Relaxed crystal structures

CeNi3RhB (P6/mmm), relaxed in r2SCAN:
{"group": "P6/mmm", "cell": {"a": 4.998, "c": 7.214}, "sites": [["Ce", "1a", 0, 0, 0], ["Ce", "1b", 0, 0, 0.5], ["Ni", "6i", 0.5, 0, 0.3024], ["Rh", "2c", "1/3", "2/3", 0], ["B", "2d", "1/3", "2/3", 0.5]]}

YNi3B2 (P6/mmm), relaxed in r2SCAN:
{"group": "P6/mmm", "cell": {"a": 4.95, "c": 3.118}, "sites": [["Y", "1a", 0, 0, 0], ["Ni", "3g", 0.5, 0, 0.5], ["B", "2c", "1/3", "2/3", 0]]}

YNi3BeB (P6/mmm), relaxed in r2SCAN:
{"group": "P6/mmm", "cell": {"a": 4.992, "c": 6.5}, "sites": [["Y", "1a", 0, 0, 0], ["Y", "1b", 0, 0, 0.5], ["Ni", "6i", 0.5, 0, 0.2785], ["Be", "2c", "1/3", "2/3", 0], ["B", "2d", "1/3", "2/3", 0.5]]}

NiB2 (P6/mmm), relaxed in r2SCAN:
{"group": "P6/mmm", "cell": {"a": 2.973, "c": 3.08}, "sites": [["Ni", "1a", 0, 0, 0], ["B", "2d", "1/3", "2/3", 0.5]]}

YNi3ZnB (P6/mmm), relaxed in r2SCAN:
{"group": "P6/mmm", "cell": {"a": 5.098, "c": 6.779}, "sites": [["Y", "1a", 0, 0, 0], ["Y", "1b", 0, 0, 0.5], ["Ni", "6i", 0.5, 0, 0.2979], ["Zn", "2c", "1/3", "2/3", 0], ["B", "2d", "1/3", "2/3", 0.5]]}

LiNi3SiB (P6/mmm), relaxed in r2SCAN:
{"group": "P6/mmm", "cell": {"a": 4.986, "c": 6.319}, "sites": [["Li", "1a", 0, 0, 0], ["Li", "1b", 0, 0, 0.5], ["Ni", "6i", 0.5, 0, 0.2898], ["Si", "2c", "1/3", "2/3", 0], ["B", "2d", "1/3", "2/3", 0.5]]}

CaNi3SiB (P6/mmm), relaxed in r2SCAN:
{"group": "P6/mmm", "cell": {"a": 5.229, "c": 6.313}, "sites": [["Ca", "1a", 0, 0, 0], ["Ca", "1b", 0, 0, 0.5], ["Ni", "6i", 0.5, 0, 0.2888], ["Si", "2c", "1/3", "2/3", 0], ["B", "2d", "1/3", "2/3", 0.5]]}
